Relaxed point defects in YZrO3 (C2)

Each is one defect in a periodic cell, named by the atoms that it adds and removes. Nearby atoms may have rearranged, and its site needn't be the most stable one. Unless it was free, the lattice is the bulk crystal's, which may come from another functional.

One interstitial Ni atom (NiO48Y16Zr16, charge +2), relaxed in r2SCAN:
81
Lattice="0 10.2915 0 7.2802 0 -7.337 -7.3758 0 -7.332" pbc="T T T"
O -0.009 8.696 -13.077
O -0.072 1.493 -12.912
O 0.005 5.985 -12.646
Y -1.924 7.283 -12.596
Zr 1.664 7.342 -12.584
O 1.971 0.947 -11.28
O 1.628 3.581 -11.309
Y -0.091 10.096 -11.301
Zr 3.4 4.635 -11.068
O -1.943 3.492 -11.04
Zr -3.697 9.97 -11.021
O 1.799 8.612 -10.907
Y -0.098 4.987 -10.678
O -2.078 6.127 -10.673
O -1.87 8.753 -10.686
Zr -3.654 4.827 -10.541
O 4.019 6.091 -9.62
O -0.16 0.822 -9.359
Y 1.683 2.148 -9.396
Zr -1.797 2.181 -9.384
O -3.468 0.888 -9.334
Zr 5.188 2.19 -9.161
O 3.422 3.499 -9.183
Y -5.306 2.165 -9.103
O -0.067 6.649 -9.057
Zr -2.11 7.409 -9.071
Y 2.081 7.375 -9.11
O -0.121 3.556 -8.908
O -3.873 8.641 -8.872
O -3.414 3.574 -8.776
O 3.994 8.68 -8.616
Zr 4.004 4.922 -7.671
O 5.677 3.629 -7.551
O 5.152 0.87 -7.419
Y -7.35 5.143 -7.354
O -2.133 5.939 -7.389
O 2.109 5.922 -7.363
O 5.449 6.472 -7.373
O -1.687 8.775 -7.36
Zr -3.424 10.132 -7.361
Y 7.238 0.04 -7.306
O -5.283 0.787 -7.254
O -1.927 1.299 -7.327
O 1.814 1.261 -7.348
O -5.725 3.626 -7.262
Zr -3.984 4.971 -7.256
Y 0.012 5.144 -7.328
O -5.461 6.444 -7.283
O 1.598 8.764 -7.257
Zr 3.349 10.142 -7.277
Y -0.037 10.27 -7.333
O 3.21 3.457 -6.224
O -3.982 8.781 -5.768
O -3.593 3.499 -5.651
O 0.077 3.559 -5.741
Y -2.077 7.423 -5.653
O 3.793 8.705 -5.652
Zr -5.325 2.189 -5.61
Y 5.171 2.323 -5.582
Ni 3.1 5.346 -5.533
O -0.028 6.529 -5.454
Zr 2.001 7.49 -5.541
O 0.068 0.862 -5.325
O 3.407 0.93 -5.298
Zr 1.742 2.215 -5.349
Y -1.767 2.254 -5.303
O -3.813 6.069 -5.25
Y 0.191 4.869 -3.898
O 1.728 8.757 -3.907
Zr -3.687 9.966 -3.919
O 2.131 6.09 -3.774
O -1.893 8.51 -3.747
O 1.924 3.46 -3.557
O -2.113 0.946 -3.508
O -1.781 3.727 -3.48
Y -0.014 10.129 -3.404
O -0.154 6.067 -2.08
Y 1.75 7.403 -2.017
Zr -1.75 7.518 -1.872
O -0.072 1.449 -1.796
O -0.091 8.766 -1.549

One interstitial Ni atom (NiO48Y16Zr16, charge +4, atomic moments summing to 1.2 μB), relaxed in r2SCAN:
81
Lattice="0 10.2915 0 7.2802 0 -7.337 -7.3758 0 -7.332" pbc="T T T"
O 0.008 8.683 -13.089
O -0.07 1.469 -12.879
O 0.007 5.969 -12.657
Y -1.89 7.243 -12.605
Zr 1.659 7.32 -12.609
O 1.613 3.583 -11.296
Y -0.015 10.086 -11.29
O 2.032 0.955 -11.191
Zr 3.386 4.649 -11.078
O -1.96 3.45 -11.034
O 1.855 8.61 -10.949
Zr -3.486 9.833 -10.936
Y -0.094 4.974 -10.688
O -2.081 6.098 -10.689
O -1.769 8.713 -10.734
Zr -3.645 4.812 -10.542
O 3.999 6.102 -9.611
O -3.616 0.938 -9.405
Zr -1.825 2.154 -9.384
Y 1.638 2.216 -9.379
O -0.158 0.826 -9.339
Zr 5.25 2.251 -9.184
O 3.444 3.492 -9.207
O -0.05 6.651 -9.085
Zr -2.086 7.363 -9.058
Y 2.082 7.405 -9.109
Y -5.345 2.27 -8.976
O -3.808 8.663 -9.028
O -0.137 3.559 -8.905
O -3.418 3.583 -8.759
O 3.975 8.729 -8.536
Zr 3.998 4.942 -7.701
O 5.688 3.627 -7.556
O -1.656 8.752 -7.465
O 5.115 0.873 -7.402
O 1.876 1.228 -7.376
O -1.936 1.344 -7.371
O -2.112 5.952 -7.39
O 5.443 6.466 -7.367
Y 7.231 0.024 -7.307
O -5.312 0.798 -7.264
Y 0.02 5.186 -7.345
O 2.123 5.961 -7.346
O -5.455 6.445 -7.293
Zr -3.415 10.148 -7.328
Y -0.053 10.28 -7.29
O -5.719 3.631 -7.248
Zr -3.963 4.988 -7.242
O 1.594 8.775 -7.165
Zr 3.368 10.074 -7.106
O 3.191 3.47 -6.345
O -4.036 8.726 -5.886
O 0.077 3.593 -5.79
Y -2.068 7.462 -5.686
Zr -5.321 2.166 -5.572
Y 5.167 2.305 -5.571
O -3.596 3.49 -5.627
O 3.817 8.727 -5.554
Zr 1.756 2.342 -5.502
Ni 3.068 5.342 -5.536
Zr 1.958 7.497 -5.482
O -0.024 6.564 -5.432
Y -1.766 2.242 -5.31
O -3.789 6.074 -5.262
O 0.175 0.934 -5.248
O 3.297 0.974 -5.102
Zr -3.685 9.92 -4.131
Y 0.18 4.862 -3.894
O 1.709 8.873 -3.855
O 2.123 6.072 -3.755
O -1.957 8.475 -3.705
O 1.897 3.32 -3.595
O -2.205 0.959 -3.49
O -1.732 3.706 -3.465
Y -0.236 10.014 -3.458
O -0.166 6.08 -2.086
Y 1.749 7.426 -2.006
O -0.023 1.363 -1.895
Zr -1.774 7.506 -1.837
O -0.123 8.759 -1.558
Y 0.031 5.148 -0.031

One interstitial Ni atom (NiO48Y16Zr16, atomic moments summing to 1.2 μB), loosely relaxed in r2SCAN:
81
Lattice="0 10.2915 0 7.2802 0 -7.337 -7.3758 0 -7.332" pbc="T T T"
O -0.06 8.685 -13.058
O -0.09 1.45 -12.882
O -0.032 5.965 -12.639
Y -1.941 7.236 -12.61
Zr 1.622 7.346 -12.572
O 1.656 3.577 -11.312
Y -0.078 10.088 -11.287
O 1.973 0.922 -11.245
O -1.952 3.446 -11.023
Zr -3.624 9.895 -10.968
O 1.719 8.623 -10.86
Y -0.085 4.953 -10.692
O -2.088 6.091 -10.663
O -1.892 8.734 -10.707
Zr -3.713 4.833 -10.476
O 3.869 6.066 -9.465
Zr -1.816 2.162 -9.372
Y 1.698 2.177 -9.411
O -0.167 0.816 -9.339
O -3.523 0.901 -9.336
Zr 5.166 2.174 -9.117
O 3.45 3.479 -9.134
O -0.092 6.605 -9.051
Y 2.028 7.339 -9.102
Y -5.333 2.226 -9.025
Zr -2.142 7.358 -9.029
O -0.123 3.538 -8.9
O -3.875 8.653 -8.896
O 3.91 8.759 -8.893
O -3.379 3.541 -8.737
Zr 3.995 4.916 -7.625
O 5.675 3.595 -7.495
O 5.146 0.811 -7.369
O 1.817 1.241 -7.358
O -2.147 5.932 -7.359
O 5.43 6.455 -7.4
Zr 3.337 10.101 -7.354
O -1.932 1.262 -7.309
Zr -4.041 4.991 -7.309
Y -7.352 5.131 -7.344
Y -0.027 5.149 -7.327
O 2.086 5.9 -7.322
O -5.534 6.513 -7.273
O -1.711 8.762 -7.329
O 1.609 8.756 -7.269
Zr -3.433 10.098 -7.297
Y -0.054 10.24 -7.315
Y 7.244 10.278 -7.299
O -5.286 0.766 -7.224
O -5.762 3.563 -7.18
O 3.177 3.433 -6.231
O -3.538 3.496 -5.66
O 0.041 3.557 -5.747
O 3.822 8.707 -5.702
O -4.008 8.778 -5.688
O 0.03 6.611 -5.555
Zr -5.295 2.216 -5.544
Y 5.148 2.277 -5.544
Ni 3.066 5.328 -5.495
Y -2.128 7.316 -5.541
Zr 1.996 7.48 -5.533
Zr 1.724 2.263 -5.387
O 0.09 0.855 -5.295
Y -1.798 2.206 -5.258
O -3.983 6.057 -5.305
O 3.332 0.925 -5.194
Y 0.015 4.965 -3.927
O 1.757 8.787 -3.904
O 2.048 6.065 -3.795
O -1.815 8.637 -3.804
Zr -3.682 4.747 -3.73
Zr -3.706 9.916 -3.735
O 1.909 3.348 -3.59
O -2.119 0.921 -3.438
O -1.733 3.573 -3.367
Y -0.075 10.084 -3.377
Zr -1.754 7.373 -2.079
O -0.124 6.026 -2.027
Y 1.749 7.366 -1.999
O -0.056 1.411 -1.768
O -0.102 8.725 -1.576

One interstitial Ni atom (NiO48Y16Zr16, charge +1, atomic moments summing to 1.8 μB), relaxed in r2SCAN:
81
Lattice="0 10.2915 0 7.2802 0 -7.337 -7.3758 0 -7.332" pbc="T T T"
Y -0.134 0.036 -14.628
O -0.013 8.681 -13.079
O -0.084 1.47 -12.885
O 0.003 5.954 -12.661
Y -1.913 7.247 -12.607
Zr 1.658 7.319 -12.587
O 1.98 0.941 -11.254
O 1.624 3.572 -11.295
Y -0.056 10.085 -11.302
Zr 3.39 4.649 -11.09
O -1.942 3.472 -11.032
Zr -3.567 9.889 -10.96
O 1.816 8.61 -10.922
Y -0.09 4.97 -10.682
O -2.071 6.102 -10.692
O -1.824 8.731 -10.724
Zr -3.684 4.839 -10.49
O 4.01 6.1 -9.616
O -3.524 0.938 -9.356
Y 1.691 2.145 -9.394
Zr -1.795 2.167 -9.389
O -0.152 0.807 -9.35
Zr 5.174 2.19 -9.157
O 3.427 3.506 -9.195
O -0.053 6.632 -9.077
Zr -2.124 7.367 -9.062
Y 2.084 7.384 -9.115
Y -5.327 2.238 -9.039
O -3.847 8.676 -8.992
O -0.117 3.553 -8.899
O -3.368 3.565 -8.751
O 3.99 8.65 -8.516
Zr 4.01 4.927 -7.682
O 5.681 3.624 -7.551
O 5.151 0.869 -7.384
O -1.906 1.354 -7.359
O 2.116 5.94 -7.356
O -2.106 5.953 -7.372
O 5.466 6.448 -7.371
O -1.671 8.745 -7.44
O -5.313 0.789 -7.274
O 1.802 1.258 -7.345
Zr -4.001 5 -7.33
Y 0.011 5.166 -7.336
O -5.484 6.508 -7.268
Zr -3.409 10.16 -7.292
Y -0.066 10.272 -7.304
O -5.752 3.581 -7.196
O 1.586 8.776 -7.225
Zr 3.35 10.146 -7.239
O 3.197 3.451 -6.284
O 0.082 3.577 -5.762
O -4.043 8.75 -5.829
Y -2.078 7.46 -5.669
Zr -5.307 2.18 -5.602
Y 5.167 2.311 -5.558
O -3.593 3.513 -5.629
O 3.807 8.709 -5.594
Ni 3.096 5.349 -5.536
Zr 1.997 7.502 -5.521
Zr 1.744 2.262 -5.417
O -0.031 6.549 -5.449
O 0.115 0.896 -5.288
Y -1.777 2.257 -5.314
O -3.805 6.093 -5.252
O 3.36 0.939 -5.211
Zr -3.665 9.974 -4.048
Y 0.196 4.864 -3.891
O 1.703 8.802 -3.896
O 2.113 6.102 -3.796
O -1.91 8.498 -3.71
O 1.937 3.384 -3.614
O -2.125 0.972 -3.513
O -1.758 3.725 -3.472
Y -0.104 10.092 -3.409
O -0.187 6.093 -2.111
Y 1.759 7.395 -2.013
Zr -1.76 7.514 -1.853
O -0.065 1.422 -1.817
O -0.102 8.769 -1.542
Y 0.053 5.134 -0.06

One interstitial Ni atom (NiO48Y16Zr16, charge +3, atomic moments summing to 0.6 μB), relaxed in r2SCAN:
81
Lattice="0 10.2915 0 7.2802 0 -7.337 -7.3758 0 -7.332" pbc="T T T"
O 0.006 8.69 -13.088
O -0.085 1.484 -12.887
O 0.013 5.962 -12.658
Y -1.892 7.234 -12.612
Zr 1.659 7.328 -12.593
O 1.617 3.571 -11.289
Y -0.041 10.087 -11.304
O 1.972 0.947 -11.247
Zr 3.386 4.645 -11.087
O -1.96 3.448 -11.021
Zr -3.497 9.836 -10.98
O 1.816 8.612 -10.912
Y -0.098 4.962 -10.683
O -2.08 6.096 -10.68
O -1.793 8.716 -10.73
Zr -3.675 4.822 -10.494
O 4.013 6.105 -9.633
O -3.645 0.928 -9.407
Zr -1.826 2.156 -9.385
Y 1.677 2.159 -9.398
O -0.175 0.813 -9.348
Zr 5.198 2.208 -9.174
O 3.444 3.499 -9.211
O -0.055 6.638 -9.07
Y 2.081 7.385 -9.106
Y -5.351 2.337 -8.961
Zr -2.096 7.34 -9.045
O -3.812 8.667 -8.993
O -0.146 3.543 -8.893
O -3.371 3.557 -8.722
O 3.989 8.67 -8.55
Zr 4.02 4.937 -7.709
O 5.693 3.628 -7.569
O 5.147 0.879 -7.391
O 1.812 1.249 -7.371
O -1.964 1.275 -7.353
O -2.103 5.953 -7.364
O 5.468 6.464 -7.383
O -1.706 8.774 -7.356
Zr -3.456 10.128 -7.373
Y 7.238 0.034 -7.301
Zr -3.998 5.009 -7.309
Y 0.023 5.178 -7.336
O 2.135 5.959 -7.34
O -5.47 6.523 -7.275
Y -0.052 10.26 -7.317
O -5.297 0.805 -7.244
O 1.597 8.776 -7.207
Zr 3.357 10.134 -7.24
O -5.752 3.601 -7.141
O 3.186 3.464 -6.358
O 0.073 3.586 -5.782
O -3.99 8.786 -5.789
Zr -5.322 2.194 -5.572
Y 5.158 2.314 -5.562
O -3.592 3.501 -5.619
Y -2.079 7.416 -5.646
O 3.83 8.722 -5.587
Zr 1.749 2.323 -5.53
Ni 3.094 5.343 -5.542
Zr 1.997 7.509 -5.509
O -0.011 6.556 -5.43
O 0.13 0.898 -5.278
Y -1.77 2.273 -5.31
O -3.818 6.084 -5.256
O 3.294 0.963 -5.149
Zr -3.707 9.965 -3.952
Y 0.221 4.839 -3.874
O 1.744 8.884 -3.855
O 2.132 6.096 -3.8
O -1.903 8.547 -3.74
O 1.936 3.262 -3.645
O -2.144 0.954 -3.526
O -1.729 3.704 -3.471
Y -0.172 10.035 -3.435
O -0.187 6.108 -2.129
Y 1.757 7.395 -2.017
O -0.006 1.375 -1.882
Zr -1.76 7.508 -1.854
O -0.108 8.765 -1.551
Y 0.054 5.154 -0.065
